Relaxed structures from a DFT study of these cases:
- HfCl4 adsorbed on a full inhibitor layer of butylamine (bound by BuNH2 → C4H10N* + ½ H2; 6.1 per nm²) on bare W(110)
- the reaction HfCl4 → HfCl3* + Cl* at a full inhibitor layer of butylamine (bound by BuNH2 → C4H10N* + ½ H2; 6.1 per nm²) on bare W(110)
- the reaction [C4H9N]H* + HfCl4 → [C4H9N]HfCl3* + HCl at a full inhibitor layer of butylamine (bound by BuNH2 → C4H10N* + ½ H2; 6.1 per nm²) on bare W(110)
- HfCl4 adsorbed on a full inhibitor layer of butylamine (bound by BuNH2 → C4H10N* + ½ H2; 6.1 per nm²), less one molecule per cell, on bare W(110)
- the reaction [C4H9N]H* + HfCl4 → [C4H9N]HfCl3* + HCl at a full inhibitor layer of butylamine (bound by BuNH2 → C4H10N* + ½ H2; 6.1 per nm²), less one molecule per cell, on bare W(110)
- the reaction HfCl4 → HfCl3* + Cl* at a full inhibitor layer of butylamine (bound by BuNH2 → C4H10N* + ½ H2; 6.1 per nm²), less one molecule per cell, on bare W(110)

They can include metastable forms and reference structures, such as a clean host or a free molecule. Learned potentials proposed many of the starting structures, and made any amorphous part.

A slab (C36Cl4H90HfN9W84), relaxed in r2SCAN+rVV10 with the first 42 atoms held:
224
Lattice="12.9382 0 0 -5.9863 11.47 0 0 0 32.5" pbc="T T F"
W 3.862 0.273 6
W 11.586 0.819 6
W 6.373 1.365 6
W 1.159 1.912 6
W 8.883 2.458 6
W 3.669 3.004 6
W -1.545 3.55 6
W 6.179 4.096 6
W 0.965 4.643 6
W 8.69 5.189 6
W 3.476 5.735 6
W -1.738 6.281 6
W 5.986 6.827 6
W 0.772 7.374 6
W 8.497 7.92 6
W 3.283 8.466 6
W -1.931 9.012 6
W 5.793 9.558 6
W 0.579 10.104 6
W -4.635 10.651 6
W 3.09 11.197 6
W 0 0 8.235
W 7.724 0.546 8.235
W 2.51 1.092 8.235
W 10.235 1.639 8.235
W 5.021 2.185 8.235
W -0.193 2.731 8.235
W 7.531 3.277 8.235
W 2.317 3.823 8.235
W 10.042 4.37 8.235
W 4.828 4.916 8.235
W -0.386 5.462 8.235
W 7.338 6.008 8.235
W 2.124 6.554 8.235
W -3.09 7.101 8.235
W 4.635 7.647 8.235
W -0.579 8.193 8.235
W 7.145 8.739 8.235
W 1.931 9.285 8.235
W -3.283 9.832 8.235
W 4.441 10.378 8.235
W -0.772 10.924 8.235
W 0.767 7.369 10.44
W 3.862 0.272 10.485
W 11.589 0.818 10.471
W 6.37 1.371 10.476
W 1.168 1.922 10.468
W 8.881 2.46 10.483
W 3.674 3.015 10.488
W -1.558 3.535 10.46
W 6.177 4.101 10.489
W 0.971 4.643 10.472
W 8.683 5.185 10.482
W 3.485 5.741 10.488
W -1.749 6.272 10.474
W 5.992 6.839 10.502
W 8.494 7.914 10.49
W 3.289 8.466 10.473
W -1.94 9.008 10.477
W 5.797 9.54 10.458
W 0.567 10.098 10.46
W -4.635 10.649 10.476
W 3.1 11.21 10.452
W -0.38 5.446 12.531
W 1.906 9.267 12.519
W 0.057 0.049 12.556
W 7.671 0.538 12.639
W 2.562 1.06 12.677
W 10.281 1.58 12.672
W 5.012 2.25 12.675
W -0.177 2.694 12.69
W 7.559 3.194 12.67
W 2.292 3.917 12.673
W 10.051 4.319 12.679
W 4.854 4.873 12.69
W 7.342 6.07 12.677
W 2.123 6.549 12.696
W -3.08 7.009 12.666
W 4.594 7.763 12.683
W -0.585 8.178 12.678
W 7.14 8.745 12.725
W -3.289 9.882 12.674
W 4.403 10.391 12.673
W -0.767 10.834 12.661
N 10.194 0.209 14.412
N 3.825 1.616 14.421
N 1.009 3.276 14.378
N 8.923 3.557 14.398
N 6.153 5.435 14.41
N 3.296 7.159 14.392
N -1.712 7.448 14.39
N -4.487 9.247 14.411
N 0.612 11.279 14.381
H 9.162 2.625 14.736
H -1.462 6.519 14.725
H 0.835 10.34 14.712
H 4.106 0.711 14.794
H 1.342 2.404 14.784
H 6.438 4.53 14.783
H 3.617 6.287 14.809
H -4.19 8.352 14.8
H 3.296 11.458 14.805
H 0.05 5.003 15.075
H 2.341 8.897 15.076
H 11.984 0.89 15.234
H 3.271 3.473 15.234
H 5.612 7.295 15.225
H -5.175 11.069 15.179
H 6.146 1.629 15.312
H 8.574 5.409 15.309
H -2.154 9.27 15.333
C 11.168 0.217 15.52
C 0.583 4.13 15.49
C 2.902 8.044 15.497
C -4.627 10.187 15.533
C 6.62 0.681 15.567
C 3.743 2.544 15.567
C 8.998 4.439 15.58
C 6.079 6.361 15.555
C -1.66 8.327 15.572
H 5.605 10.684 15.623
H 7.659 0.942 15.826
H 10.052 4.635 15.828
H -0.613 8.587 15.792
H -3.637 10.57 15.828
H 4.756 2.841 15.878
H 7.094 6.648 15.869
H -1.256 3.15 15.993
H 1.459 4.544 16.006
H 3.793 8.484 15.964
H 1.088 7.065 16.087
H 2.003 1.683 16.523
C -0.306 3.393 16.486
H 4.337 5.48 16.476
C 2.053 7.322 16.542
H 6.619 9.285 16.526
H 7.273 3.604 16.569
H -3.289 7.355 16.596
H -1.038 11.216 16.558
H 9.983 1.555 16.701
H 0.159 2.43 16.733
C 5.986 0.024 16.779
C 10.571 0.643 16.848
C 3.025 1.977 16.785
C 8.316 3.851 16.805
C 5.349 5.789 16.76
H 2.534 6.366 16.783
C -2.257 7.669 16.803
C 7.641 9.599 16.766
H -1.707 6.741 17.001
H 0.515 10.546 16.969
H 2.813 10.873 16.975
H 3.514 1.052 17.109
H 8.784 2.894 17.059
H 5.843 4.872 17.098
H 8.166 8.688 17.075
H 11.381 0.923 17.526
H -1.064 5.103 17.536
H 4.284 10.099 17.508
C 3.739 11.049 17.534
H 0.194 0.043 17.598
H 2.491 3.877 17.638
H 4.773 7.686 17.584
H 1.329 9.037 17.621
C -0.54 4.172 17.773
H 7.87 5.704 17.8
C 1.845 8.096 17.837
H -2.758 9.477 17.843
H 5.503 1.813 17.866
C 3.008 2.963 17.948
C 5.289 6.78 17.915
C -5.296 10.593 17.921
C 6.069 0.891 18.025
C 8.394 4.769 18.017
C -2.199 8.557 18.036
H -4.264 10.887 18.143
H 7.107 1.204 18.166
H 4.035 3.272 18.176
H 0.426 4.474 18.191
H 9.439 5.049 18.186
H 6.303 7.099 18.183
H -1.163 8.87 18.202
H 2.814 8.381 18.26
H 10.632 3.108 18.455
H 0.087 6.999 18.476
C -1.329 3.413 18.831
H 3.622 5.782 18.886
C 1.049 7.319 18.877
H 8.96 0.935 19.048
H 1.337 2.065 18.994
H 5.956 9.748 19.001
C 3.42 11.411 18.978
H -0.805 2.507 19.144
H 6.795 3.8 19.12
C 4.595 6.207 19.138
H -3.771 7.549 19.142
C 2.354 2.403 19.203
H 1.583 6.42 19.195
C 6.988 10.057 19.186
H -1.451 11.329 19.164
C 5.573 0.183 19.278
C 7.826 4.13 19.276
C -2.736 7.872 19.285
H 2.727 10.7 19.433
H -2.15 6.98 19.524
H 0.185 10.761 19.484
H 2.912 1.547 19.589
H 8.407 3.248 19.561
H 5.19 5.421 19.606
H 7.526 9.185 19.563
H 4.33 11.423 19.583
H -1.49 4.026 19.721
H 0.859 7.921 19.769
H 4.412 6.999 19.874
H 2.302 3.152 19.997
H 6.976 10.806 19.982
H 7.835 4.822 20.12
H 5.628 0.832 20.155
H -2.708 8.533 20.153
Cl 6.918 7.182 21.747
Cl 3.464 8.834 21.76
Cl 3.765 5.058 22.347
Hf 4.771 7.123 22.608
Cl 4.957 7.491 24.87

A slab (C36Cl4H90HfN9W84), relaxed in r2SCAN+rVV10 with the first 42 atoms held:
224
Lattice="12.9382 0 0 -5.9863 11.47 0 0 0 32.5" pbc="T T F"
W 3.862 0.273 6
W 11.586 0.819 6
W 6.373 1.365 6
W 1.159 1.912 6
W 8.883 2.458 6
W 3.669 3.004 6
W -1.545 3.55 6
W 6.179 4.096 6
W 0.965 4.643 6
W 8.69 5.189 6
W 3.476 5.735 6
W -1.738 6.281 6
W 5.986 6.827 6
W 0.772 7.374 6
W 8.497 7.92 6
W 3.283 8.466 6
W -1.931 9.012 6
W 5.793 9.558 6
W 0.579 10.104 6
W -4.635 10.651 6
W 3.09 11.197 6
W 0 0 8.235
W 7.724 0.546 8.235
W 2.51 1.092 8.235
W 10.235 1.639 8.235
W 5.021 2.185 8.235
W -0.193 2.731 8.235
W 7.531 3.277 8.235
W 2.317 3.823 8.235
W 10.042 4.37 8.235
W 4.828 4.916 8.235
W -0.386 5.462 8.235
W 7.338 6.008 8.235
W 2.124 6.554 8.235
W -3.09 7.101 8.235
W 4.635 7.647 8.235
W -0.579 8.193 8.235
W 7.145 8.739 8.235
W 1.931 9.285 8.235
W -3.283 9.832 8.235
W 4.441 10.378 8.235
W -0.772 10.924 8.235
W 0.767 7.369 10.44
W 3.861 0.272 10.486
W 11.589 0.818 10.472
W 6.37 1.371 10.477
W 1.167 1.922 10.468
W 8.88 2.459 10.483
W 3.674 3.014 10.487
W -1.558 3.535 10.461
W 6.176 4.101 10.49
W 0.97 4.643 10.472
W 8.682 5.185 10.481
W 3.485 5.741 10.488
W -1.749 6.272 10.474
W 5.992 6.839 10.502
W 8.493 7.914 10.49
W 3.289 8.466 10.471
W -1.941 9.008 10.478
W 5.797 9.541 10.458
W 0.566 10.098 10.459
W -4.634 10.649 10.476
W 3.101 11.21 10.452
W -0.378 5.444 12.53
W 1.908 9.266 12.518
W 0.058 0.047 12.557
W 7.671 0.537 12.639
W 2.564 1.058 12.679
W 10.284 1.58 12.674
W 5.012 2.249 12.677
W -0.175 2.694 12.691
W 7.56 3.191 12.669
W 2.295 3.916 12.673
W 10.052 4.318 12.677
W 4.854 4.87 12.69
W 7.34 6.069 12.678
W 2.125 6.548 12.695
W -3.079 7.006 12.664
W 4.597 7.763 12.681
W -0.584 8.176 12.677
W 7.141 8.743 12.726
W -3.289 9.882 12.678
W 4.404 10.391 12.674
W -0.765 10.832 12.661
N 10.193 0.207 14.415
N 3.828 1.607 14.424
N 1.012 3.271 14.378
N 8.924 3.548 14.395
N 6.152 5.427 14.41
N 3.303 7.16 14.387
N -1.712 7.441 14.385
N -4.486 9.239 14.414
N 0.616 11.279 14.38
H 9.157 2.615 14.736
H -1.465 6.511 14.72
H 0.837 10.339 14.709
H 4.109 0.699 14.792
H 1.346 2.399 14.784
H 6.434 4.52 14.78
H 3.622 6.288 14.806
H -4.189 8.342 14.796
H 3.293 11.458 14.804
H 0.048 4.994 15.076
H 2.356 8.903 15.066
H 11.984 0.88 15.239
H 3.269 3.456 15.249
H 5.611 7.283 15.231
H -5.184 11.05 15.2
H 6.147 1.624 15.32
H 8.592 5.406 15.296
H -2.15 9.264 15.327
C 11.164 0.215 15.526
C 0.586 4.125 15.49
C 2.906 8.045 15.49
C -4.638 10.164 15.547
C 6.621 0.675 15.571
C 3.743 2.526 15.577
C 9.01 4.435 15.571
C 6.072 6.346 15.56
C -1.66 8.318 15.568
H 5.595 10.679 15.634
H 7.659 0.933 15.835
H 10.067 4.625 15.814
H -0.613 8.574 15.79
H 4.754 2.822 15.892
H 7.086 6.627 15.88
H -3.652 10.544 15.857
H -1.246 3.135 15.997
H 1.462 4.542 16.003
H 3.797 8.478 15.967
H 1.079 7.079 16.06
H 2.005 1.645 16.518
C -0.297 3.385 16.489
H 4.32 5.471 16.471
C 2.044 7.325 16.523
H 6.6 9.24 16.503
H -1.042 11.207 16.547
H 7.284 3.617 16.571
H -3.293 7.348 16.584
H 9.967 1.551 16.698
H 0.174 2.427 16.74
C 5.984 0.003 16.772
C 3.023 1.946 16.788
C 8.327 3.863 16.803
C 5.333 5.772 16.761
H 2.513 6.363 16.761
C -2.263 7.661 16.795
C 7.618 9.552 16.763
C 10.567 0.648 16.852
H 0.506 10.517 16.938
H -1.714 6.733 16.996
H 2.815 10.871 17.015
H 3.518 1.023 17.109
H 8.792 2.908 17.073
H 5.82 4.85 17.095
H 8.143 8.636 17.058
H 11.377 0.948 17.521
H -1.051 5.103 17.526
H 4.301 10.103 17.517
H 4.792 7.679 17.584
H 1.344 9.045 17.608
C 3.752 11.051 17.555
H -5.853 11.436 17.644
H 2.467 3.835 17.651
C -0.533 4.171 17.771
H 7.897 5.739 17.755
C 1.837 8.093 17.821
H -2.783 9.463 17.835
H 5.504 1.759 17.923
C 5.278 6.758 17.919
C -5.336 10.518 17.942
C 6.077 0.834 18.043
C 2.989 2.923 17.959
C 8.408 4.802 17.998
C -2.208 8.552 18.026
H 7.116 1.146 18.183
H 4.011 3.239 18.2
H 0.432 4.471 18.191
H 9.454 5.073 18.172
H 6.296 7.052 18.202
H -1.177 8.881 18.182
H -4.31 10.828 18.17
H 2.809 8.353 18.254
H 0.049 7.03 18.429
H 10.632 3.116 18.454
C -1.33 3.423 18.832
C 1.016 7.32 18.843
H 3.555 5.847 18.871
H 1.325 1.974 18.97
H 5.93 9.628 19.01
C 3.463 11.408 19.007
H 8.978 0.92 19.089
H 6.789 3.859 19.089
C 4.549 6.212 19.136
H -3.752 7.517 19.145
C 2.327 2.345 19.201
H -0.808 2.52 19.158
H 1.524 6.404 19.151
C 6.96 9.942 19.197
H -1.435 11.25 19.171
C 5.598 0.078 19.274
C 7.815 4.196 19.26
C -2.724 7.863 19.281
H 0.196 10.634 19.419
H -2.116 6.986 19.523
H 2.802 10.681 19.483
H 2.905 1.508 19.6
H 8.39 3.324 19.586
H 5.099 5.371 19.568
H 7.509 9.066 19.551
H 4.391 11.448 19.583
H -1.495 4.046 19.714
H 0.832 7.911 19.744
H 4.429 6.979 19.903
H 2.234 3.092 19.993
H 6.945 10.672 20.009
H 7.799 4.911 20.087
H -2.705 8.53 20.145
H 5.689 0.679 20.179
Cl 5.187 3.172 21.604
Cl 2.515 5.803 22.067
Cl 6.216 6.759 22.374
Hf 4.623 5.117 22.714
Cl 4.556 4.656 24.966

A slab (C36H90N9W84), relaxed in r2SCAN+rVV10 with the first 42 atoms held:
219
Lattice="12.9382 0 0 -5.9863 11.47 0 0 0 27.5" pbc="T T F"
W 3.862 0.273 6
W 11.586 0.819 6
W 6.373 1.365 6
W 1.159 1.912 6
W 8.883 2.458 6
W 3.669 3.004 6
W -1.545 3.55 6
W 6.179 4.096 6
W 0.965 4.643 6
W 8.69 5.189 6
W 3.476 5.735 6
W -1.738 6.281 6
W 5.986 6.827 6
W 0.772 7.374 6
W 8.497 7.92 6
W 3.283 8.466 6
W -1.931 9.012 6
W 5.793 9.558 6
W 0.579 10.104 6
W -4.635 10.651 6
W 3.09 11.197 6
W 0 0 8.235
W 7.724 0.546 8.235
W 2.51 1.092 8.235
W 10.235 1.639 8.235
W 5.021 2.185 8.235
W -0.193 2.731 8.235
W 7.531 3.277 8.235
W 2.317 3.823 8.235
W 10.042 4.37 8.235
W 4.828 4.916 8.235
W -0.386 5.462 8.235
W 7.338 6.008 8.235
W 2.124 6.554 8.235
W -3.09 7.101 8.235
W 4.635 7.647 8.235
W -0.579 8.193 8.235
W 7.145 8.739 8.235
W 1.931 9.285 8.235
W -3.283 9.832 8.235
W 4.441 10.378 8.235
W -0.772 10.924 8.235
W 0.767 7.369 10.44
W 3.862 0.273 10.485
W 11.589 0.819 10.471
W 6.37 1.371 10.477
W 1.168 1.922 10.467
W 8.88 2.459 10.482
W 3.675 3.015 10.487
W -1.558 3.535 10.46
W 6.177 4.102 10.491
W 0.97 4.643 10.472
W 8.682 5.185 10.483
W 3.485 5.742 10.488
W -1.75 6.272 10.475
W 5.992 6.839 10.503
W 8.493 7.913 10.491
W 3.289 8.466 10.472
W -1.94 9.007 10.477
W 5.798 9.541 10.459
W 0.566 10.098 10.459
W -4.634 10.649 10.475
W 3.1 11.209 10.452
W -0.38 5.444 12.53
W 1.908 9.267 12.518
W 0.059 0.049 12.556
W 7.673 0.536 12.638
W 2.564 1.06 12.677
W 10.284 1.58 12.671
W 5.013 2.25 12.675
W -0.175 2.694 12.689
W 7.559 3.194 12.67
W 2.295 3.919 12.672
W 10.05 4.318 12.68
W 4.853 4.873 12.693
W 7.338 6.07 12.683
W 2.124 6.548 12.696
W -3.082 7.008 12.665
W 4.596 7.763 12.683
W -0.583 8.176 12.677
W 7.14 8.745 12.726
W -3.288 9.882 12.675
W 4.404 10.391 12.674
W -0.766 10.834 12.66
N 10.197 0.21 14.414
N 3.829 1.615 14.421
N 1.01 3.274 14.376
N 8.921 3.561 14.4
N 6.145 5.436 14.421
N 3.301 7.155 14.391
N -1.712 7.449 14.388
N -4.484 9.246 14.413
N 0.616 11.28 14.382
H 9.165 2.63 14.738
H -1.464 6.52 14.725
H 0.839 10.341 14.713
H 4.11 0.709 14.793
H 1.344 2.402 14.782
H 6.43 4.529 14.79
H 3.621 6.281 14.805
H -4.187 8.351 14.799
H 3.297 11.46 14.804
H 0.045 4.997 15.073
H 2.363 8.898 15.079
H 11.984 0.89 15.241
H 3.268 3.468 15.237
H 5.605 7.293 15.242
H -5.175 11.065 15.185
H 6.152 1.631 15.31
H 8.57 5.414 15.308
H -2.15 9.274 15.327
C 11.169 0.216 15.523
C 0.581 4.127 15.488
C 2.909 8.036 15.498
C -4.626 10.183 15.536
C 6.627 0.683 15.566
C 3.743 2.54 15.569
C 8.999 4.446 15.578
C 6.069 6.358 15.57
C -1.656 8.331 15.567
H 5.606 10.683 15.624
H 7.666 0.945 15.823
H 10.054 4.647 15.82
H -0.608 8.592 15.783
H -3.637 10.566 15.834
H 4.754 2.839 15.882
H 7.085 6.642 15.883
H -1.255 3.142 15.987
H 1.455 4.544 16.004
H 3.802 8.461 15.977
H 1.08 7.072 16.065
H 2.005 1.665 16.513
C -0.307 3.387 16.482
H 4.323 5.49 16.503
C 2.044 7.316 16.529
H 6.62 9.274 16.521
H 7.282 3.61 16.58
H -3.28 7.36 16.598
H -1.029 11.217 16.558
H 9.972 1.542 16.707
H 0.161 2.426 16.731
C 5.994 0.028 16.779
C 3.023 1.965 16.782
C 8.326 3.858 16.808
C 5.34 5.787 16.78
H 2.513 6.354 16.77
C -2.249 7.676 16.801
C 7.641 9.588 16.766
C 10.569 0.636 16.853
H -1.696 6.751 17.002
H 0.526 10.552 16.972
H 2.819 10.854 16.987
H 3.517 1.041 17.104
H 8.797 2.902 17.061
H 5.828 4.862 17.106
H 8.166 8.676 17.07
H 11.378 0.924 17.529
H -1.068 5.098 17.525
H 4.3 10.087 17.503
C 3.748 11.033 17.54
H 0.186 0.026 17.608
H 2.473 3.857 17.642
H 4.794 7.683 17.628
H 1.333 9.033 17.613
C -0.544 4.168 17.767
H 7.879 5.711 17.801
C 1.837 8.086 17.827
H -2.757 9.486 17.836
H 5.504 1.819 17.861
C 2.993 2.944 17.95
C 5.304 6.769 17.945
C -5.3 10.576 17.926
C 6.073 0.899 18.023
C 8.41 4.779 18.017
C -2.19 8.57 18.029
H -4.269 10.873 18.15
H 7.11 1.216 18.164
H 4.016 3.259 18.187
H 0.421 4.472 18.185
H 9.455 5.066 18.177
H 6.326 7.078 18.193
H -1.156 8.892 18.189
H 2.808 8.355 18.253
H 10.629 3.102 18.446
H 0.064 7.005 18.448
C -1.335 3.412 18.825
C 1.028 7.309 18.856
H 1.32 2.025 18.973
H 3.618 5.856 18.951
H 5.953 9.724 18.997
C 3.438 11.381 18.989
H 8.939 0.886 19.069
H -0.809 2.509 19.145
H 6.828 3.798 19.131
H -3.747 7.552 19.143
C 2.332 2.369 19.194
C 4.626 6.204 19.185
H 1.551 6.401 19.165
C 6.983 10.033 19.188
H -1.444 11.332 19.159
C 5.578 0.192 19.276
C 7.855 4.141 19.282
C -2.716 7.887 19.283
H -2.119 7.003 19.525
H 2.781 10.643 19.455
H 0.193 10.772 19.484
H 2.893 1.513 19.576
H 8.449 3.269 19.571
H 5.181 5.353 19.584
H 7.522 9.159 19.562
H 4.358 11.431 19.576
H -1.502 4.029 19.711
H 0.84 7.905 19.753
H 2.266 3.11 19.994
H 4.546 6.952 19.977
H 6.968 10.779 19.985
H 7.857 4.838 20.123
H -2.692 8.553 20.148
H 5.628 0.841 20.153

A slab (C36Cl4H90HfN9W84), relaxed in r2SCAN+rVV10 with the first 42 atoms held:
224
Lattice="12.9382 0 0 -5.9863 11.47 0 0 0 32.5" pbc="T T F"
W 3.862 0.273 6
W 11.586 0.819 6
W 6.373 1.365 6
W 1.159 1.912 6
W 8.883 2.458 6
W 3.669 3.004 6
W -1.545 3.55 6
W 6.179 4.096 6
W 0.965 4.643 6
W 8.69 5.189 6
W 3.476 5.735 6
W -1.738 6.281 6
W 5.986 6.827 6
W 0.772 7.374 6
W 8.497 7.92 6
W 3.283 8.466 6
W -1.931 9.012 6
W 5.793 9.558 6
W 0.579 10.104 6
W -4.635 10.651 6
W 3.09 11.197 6
W 0 0 8.235
W 7.724 0.546 8.235
W 2.51 1.092 8.235
W 10.235 1.639 8.235
W 5.021 2.185 8.235
W -0.193 2.731 8.235
W 7.531 3.277 8.235
W 2.317 3.823 8.235
W 10.042 4.37 8.235
W 4.828 4.916 8.235
W -0.386 5.462 8.235
W 7.338 6.008 8.235
W 2.124 6.554 8.235
W -3.09 7.101 8.235
W 4.635 7.647 8.235
W -0.579 8.193 8.235
W 7.145 8.739 8.235
W 1.931 9.285 8.235
W -3.283 9.832 8.235
W 4.441 10.378 8.235
W -0.772 10.924 8.235
W 5.783 9.546 10.445
W 3.835 0.259 10.464
W 11.594 0.836 10.501
W 6.375 1.369 10.459
W 1.164 1.923 10.471
W 8.896 2.455 10.489
W 3.669 2.992 10.464
W -1.547 3.543 10.48
W 6.194 4.11 10.463
W 0.956 4.639 10.469
W 8.698 5.189 10.466
W 3.479 5.739 10.496
W -1.735 6.296 10.475
W 5.984 6.826 10.482
W 0.769 7.373 10.47
W 8.489 7.914 10.466
W 3.295 8.462 10.458
W -1.958 9.008 10.48
W 0.558 10.095 10.461
W -4.639 10.665 10.495
W 3.098 11.206 10.453
W 5.051 2.216 12.533
W 1.923 9.314 12.523
W 0.005 0.035 12.561
W 7.596 3.213 12.639
W 2.37 3.772 12.609
W -0.351 5.415 12.606
W -0.811 10.907 12.612
W 7.643 0.552 12.658
W 10.265 1.571 12.717
W 10.081 4.343 12.665
W 4.932 4.891 12.706
W 7.367 6.049 12.654
W 2.136 6.524 12.701
W -3.085 7.033 12.66
W 4.604 7.732 12.672
W -0.633 8.18 12.737
W 7.108 8.71 12.684
W -3.353 9.869 12.665
W 4.368 10.387 12.681
W 2.541 1.041 12.868
W -0.172 2.745 12.851
N 6.416 0.068 14.367
N 10.011 0.169 14.449
N 8.951 3.563 14.362
N 6.345 5.322 14.391
N 3.552 7.131 14.429
N -2 7.643 14.419
N -4.713 9.15 14.404
Cl 0.889 8.575 14.605
H 3.04 11.439 14.631
Cl 3.654 3.98 14.707
H 6.61 4.384 14.697
N 3.047 0.885 14.838
H 9.174 2.647 14.755
H 3.867 6.255 14.83
H -1.641 6.781 14.827
H 8.597 8.272 14.76
H 0.668 10.659 14.818
H 3.727 0.133 14.922
N 0.014 2.712 15.059
Hf 1.104 4.553 15.077
H 5.526 1.791 15.237
H 0.571 1.874 15.208
H 8.629 5.458 15.19
H 3.131 9.031 15.23
H -2.526 9.511 15.247
H -5.639 10.837 15.223
H 5.843 7.096 15.357
C 6.32 1.064 15.458
H 7.246 1.653 15.506
C 9.127 4.533 15.473
H 10.185 4.802 15.566
C 6.227 6.115 15.627
C 3.505 8.071 15.578
C -2.045 8.584 15.566
C -5.067 9.965 15.568
H 11.635 0.363 15.794
H 11.032 2.205 15.765
H -1.021 8.865 15.819
H 4.837 10.285 15.814
C 4.67 11.358 15.759
H 4.536 8.26 15.888
H 7.237 6.295 16.014
H -4.151 10.365 15.996
C 2.957 1.533 16.139
H 2.238 2.341 16.097
C -1.039 2.775 16.098
H -1.372 3.806 16.163
Cl -0.363 6.014 16.347
H 3.911 2.025 16.371
H 2.112 6.704 16.436
H 6.056 9.133 16.427
H 8.728 0.178 16.577
H 4.353 5.471 16.556
H 7.556 3.804 16.748
H 7.465 8.17 16.689
C 7.115 9.203 16.668
C 6.105 0.395 16.812
C 8.633 3.989 16.8
H 5.687 4.405 16.838
C 5.422 5.467 16.754
H -2.675 6.937 16.799
C 2.728 7.533 16.777
C -2.673 8.025 16.847
H 5.082 0.018 16.893
C 9.757 0.29 16.936
H -3.71 8.328 16.943
H 0.758 10.975 16.867
H 9.094 3.012 16.972
H 0.812 8.434 17.128
H 9.874 1.351 17.162
H 1.533 0.418 17.278
C 2.592 0.657 17.331
H -2.859 11.172 17.275
Cl 2.07 4.388 17.409
H 2.145 9.522 17.354
C -0.528 2.33 17.471
H 0.557 2.415 17.473
H 3.422 7.091 17.49
C 1.82 8.498 17.533
H 12.179 1.275 17.635
H 8.553 5.889 17.808
H 7.457 1.675 17.876
C 6.436 1.302 17.991
H 5.792 2.19 17.967
C 8.96 4.889 17.981
H 10.043 5.022 18.034
H 5.372 7.209 17.986
H -0.881 8.122 18.015
C 7.32 9.823 18.047
H 4.391 9.99 18.021
H 6.904 10.834 18.049
C 5.656 6.158 18.087
C -1.913 8.465 18.098
H -1.866 9.561 18.13
H -4.545 9.95 18.203
C 3.898 10.943 18.238
H -0.927 4.23 18.349
H 6.723 6.166 18.312
C -1.05 3.179 18.627
H 2.893 10.675 18.559
C 2.883 1.318 18.674
H 3.935 1.606 18.714
H 2.328 2.253 18.743
H 10.817 3.008 18.754
C 1.772 8.196 19.023
H 3.816 5.628 19.118
C 4.895 5.534 19.248
H 1.447 7.165 19.186
H 5.69 8.932 19.21
C 6.773 9.056 19.242
H 11.59 0.347 19.305
C 6.313 0.596 19.335
H 7.354 4.195 19.265
C 8.436 4.337 19.299
H 5.109 4.464 19.329
H 7.213 8.06 19.309
C 10.531 0.144 19.44
H -2.476 6.846 19.419
C -2.502 7.938 19.397
H 1.055 11.255 19.413
H 5.324 0.156 19.472
H 8.882 3.365 19.527
H -3.54 8.249 19.531
H 2.759 8.307 19.484
H 1.075 8.854 19.549
H 10.037 1.092 19.667
H -2.931 10.937 19.817
H 1.467 0.224 19.903
C 2.539 0.431 19.863
C -0.323 2.951 19.945
H 0.719 3.265 19.859
H 8.66 5.008 20.132
H 6.492 1.284 20.164
H 5.171 6.004 20.195
H 7.014 9.587 20.166
H -0.335 1.905 20.254
H -1.935 8.297 20.259
H 4.445 10.975 20.32
H -0.78 3.537 20.746
H 2.816 0.912 20.803
